Relaxed structures from a DFT study of CpH adsorbed on bare RuAl(110)

They can include metastable forms and reference structures, such as a clean host or a free molecule. Learned potentials proposed many of the starting structures, and made any amorphous part.

A slab (Al32C5H6Ru32), relaxed in r2SCAN+rVV10 with the first 32 atoms held:
75
Lattice="11.9071 0 0 -5.9535 8.4196 0 0 0 27" pbc="T T F"
Al 1.488 0 5
Al 4.465 0 5
Al 7.442 0 5
Al 10.419 0 5
Ru 0 2.105 5
Ru 2.977 2.105 5
Ru 5.954 2.105 5
Ru 8.93 2.105 5
Al -1.488 4.21 5
Al 1.488 4.21 5
Al 4.465 4.21 5
Al 7.442 4.21 5
Ru -2.977 6.315 5
Ru 0 6.315 5
Ru 2.977 6.315 5
Ru 5.954 6.315 5
Ru 0 0 7.105
Ru 2.977 0 7.105
Ru 5.954 0 7.105
Ru 8.93 0 7.105
Al -1.488 2.105 7.105
Al 1.488 2.105 7.105
Al 4.465 2.105 7.105
Al 7.442 2.105 7.105
Ru -2.977 4.21 7.105
Ru 0 4.21 7.105
Ru 2.977 4.21 7.105
Ru 5.954 4.21 7.105
Al -4.465 6.315 7.105
Al -1.488 6.315 7.105
Al 1.488 6.315 7.105
Al 4.465 6.315 7.105
Al 1.488 0.018 9.173
Al 4.471 0.006 9.188
Al 10.414 0.004 9.185
Ru -0.002 2.116 9.196
Ru 2.978 2.117 9.196
Ru 5.956 2.111 9.195
Ru 8.932 2.11 9.194
Al -1.508 4.216 9.184
Al 1.488 4.212 9.18
Al 4.485 4.215 9.183
Ru -2.981 6.326 9.206
Ru 0.001 6.309 9.189
Ru 2.977 6.308 9.188
Ru 5.957 6.324 9.205
Al 1.488 8.414 9.178
Al 7.444 4.215 9.267
Al 7.447 2.108 11.231
Ru 0.018 0.013 11.27
Ru 2.953 0.014 11.271
Al 1.486 2.132 11.297
Al 4.482 2.073 11.298
Al 10.401 2.08 11.299
Ru -0.017 4.202 11.268
Ru 2.994 4.194 11.265
Al -1.494 6.32 11.271
Al 1.491 6.266 11.291
Al 4.472 6.311 11.27
Al 7.439 6.275 11.261
Ru 0.022 8.386 11.28
Ru 2.962 8.384 11.277
Ru -2.953 4.181 11.458
Ru 5.93 4.175 11.456
C 6.691 5.046 13.391
C 8.185 5.046 13.391
C 6.238 3.7 13.578
C 8.639 3.7 13.579
H 7.438 1.825 13.68
H -3.179 5.907 13.765
H 6.148 5.906 13.764
C 7.438 2.872 14.017
H -2.317 3.512 14.062
H 5.285 3.511 14.057
H 7.438 2.828 15.118

A slab (Al32C5H6Ru32), relaxed in rev-vdW-DF2 with the first 32 atoms held:
75
Lattice="11.9714 0 0 -5.9857 8.465 0 0 0 27.1458" pbc="T T F"
Al 1.496 0 5.027
Al 4.489 0 5.027
Al 7.482 0 5.027
Al 10.475 0 5.027
Ru 0 2.116 5.027
Ru 2.993 2.116 5.027
Ru 5.986 2.116 5.027
Ru 8.978 2.116 5.027
Al -1.496 4.233 5.027
Al 1.496 4.233 5.027
Al 4.489 4.233 5.027
Al 7.482 4.233 5.027
Ru -2.993 6.349 5.027
Ru 0 6.349 5.027
Ru 2.993 6.349 5.027
Ru 5.986 6.349 5.027
Ru 0 0 7.143
Ru 2.993 0 7.143
Ru 5.986 0 7.143
Ru 8.978 0 7.143
Al -1.496 2.116 7.143
Al 1.496 2.116 7.143
Al 4.489 2.116 7.143
Al 7.482 2.116 7.143
Ru -2.993 4.233 7.143
Ru 0 4.233 7.143
Ru 2.993 4.233 7.143
Ru 5.986 4.233 7.143
Al -4.489 6.349 7.143
Al -1.496 6.349 7.143
Al 1.496 6.349 7.143
Al 4.489 6.349 7.143
Al 1.496 0.019 9.216
Al 4.495 0.008 9.23
Al 10.47 0.007 9.228
Ru -0.002 2.131 9.247
Ru 2.994 2.131 9.246
Ru 5.988 2.123 9.241
Ru 8.979 2.124 9.241
Al -1.521 4.24 9.235
Al 1.496 4.236 9.223
Al 4.514 4.238 9.234
Ru 0 6.342 9.238
Ru 2.994 6.341 9.238
Ru 5.987 6.358 9.249
Al 1.497 8.46 9.219
Al 7.483 4.24 9.314
Ru -2.995 6.36 9.251
Ru 0.014 0.017 11.311
Ru 2.974 0.017 11.313
Al 7.487 2.117 11.304
Ru -0.015 4.224 11.312
Ru 3.009 4.218 11.309
Al 7.479 6.326 11.319
Ru 0.022 8.431 11.319
Ru 2.976 8.43 11.316
Al 1.494 2.14 11.385
Al 4.513 2.089 11.382
Al 10.45 2.095 11.385
Al 1.5 6.301 11.376
Al 4.499 6.346 11.354
Al -1.504 6.353 11.354
Ru -2.976 4.209 11.506
Ru 5.969 4.203 11.504
C 6.73 5.055 13.456
C 8.227 5.056 13.455
C 6.276 3.704 13.637
C 8.686 3.707 13.638
H 7.483 1.817 13.718
H -3.198 5.923 13.834
H 6.181 5.919 13.836
C 7.482 2.87 14.066
H -2.328 3.516 14.127
H 5.317 3.508 14.122
H 7.481 2.811 15.175

A slab (Al32C5H6Ru32), relaxed in vdW-DF2 with the first 32 atoms held:
75
Lattice="12.2309 0 0 -6.1155 8.6486 0 0 0 27.7344" pbc="T T F"
Al 1.528 0 5.136
Al 4.586 0 5.136
Al 7.644 0 5.136
Al 10.702 0 5.136
Ru 0 2.162 5.136
Ru 3.058 2.162 5.136
Ru 6.116 2.162 5.136
Ru 9.173 2.162 5.136
Al -1.529 4.324 5.136
Al 1.529 4.324 5.136
Al 4.586 4.324 5.136
Al 7.644 4.324 5.136
Ru -3.058 6.487 5.136
Ru 0 6.487 5.136
Ru 3.058 6.487 5.136
Ru 6.116 6.487 5.136
Ru 0 0 7.298
Ru 3.058 0 7.298
Ru 6.116 0 7.298
Ru 9.173 0 7.298
Al -1.528 2.162 7.298
Al 1.529 2.162 7.298
Al 4.586 2.162 7.298
Al 7.644 2.162 7.298
Ru -3.058 4.324 7.298
Ru 0 4.324 7.298
Ru 3.058 4.324 7.298
Ru 6.116 4.324 7.298
Al -4.586 6.487 7.298
Al -1.528 6.487 7.298
Al 1.529 6.487 7.298
Al 4.586 6.487 7.298
Al 1.528 0.014 9.421
Al 4.589 0.004 9.425
Al 10.7 0.003 9.424
Ru -0.002 2.177 9.442
Ru 3.059 2.176 9.441
Ru 6.113 2.174 9.432
Ru 9.178 2.174 9.432
Al 1.528 4.326 9.423
Ru -3.054 6.482 9.44
Ru -0.001 6.477 9.436
Ru 3.059 6.475 9.436
Ru 6.111 6.48 9.439
Al 1.529 8.641 9.417
Al -1.556 4.329 9.452
Al 4.614 4.326 9.45
Al 7.646 4.328 9.536
Al 7.648 2.142 11.499
Al -4.59 6.518 11.505
Ru -0.008 0.023 11.562
Ru 3.064 0.022 11.565
Al 1.526 2.171 11.627
Al 4.615 2.157 11.615
Al 10.673 2.162 11.618
Ru -0.004 4.316 11.569
Ru 3.064 4.309 11.566
Al 1.534 6.447 11.618
Al -1.538 6.473 11.594
Al 4.596 6.47 11.596
Ru 0.009 8.614 11.564
Ru 3.051 8.614 11.56
Ru 6.123 4.298 11.806
Ru 9.167 4.302 11.808
C 6.906 5.076 13.94
C 8.393 5.068 13.941
H 7.632 1.854 14.087
C 8.85 3.739 14.099
C 6.434 3.752 14.098
H -3.267 5.948 14.199
H 6.343 5.962 14.196
C 7.637 2.873 14.48
H -2.405 3.508 14.5
H 5.455 3.532 14.497
H 7.636 2.772 15.579
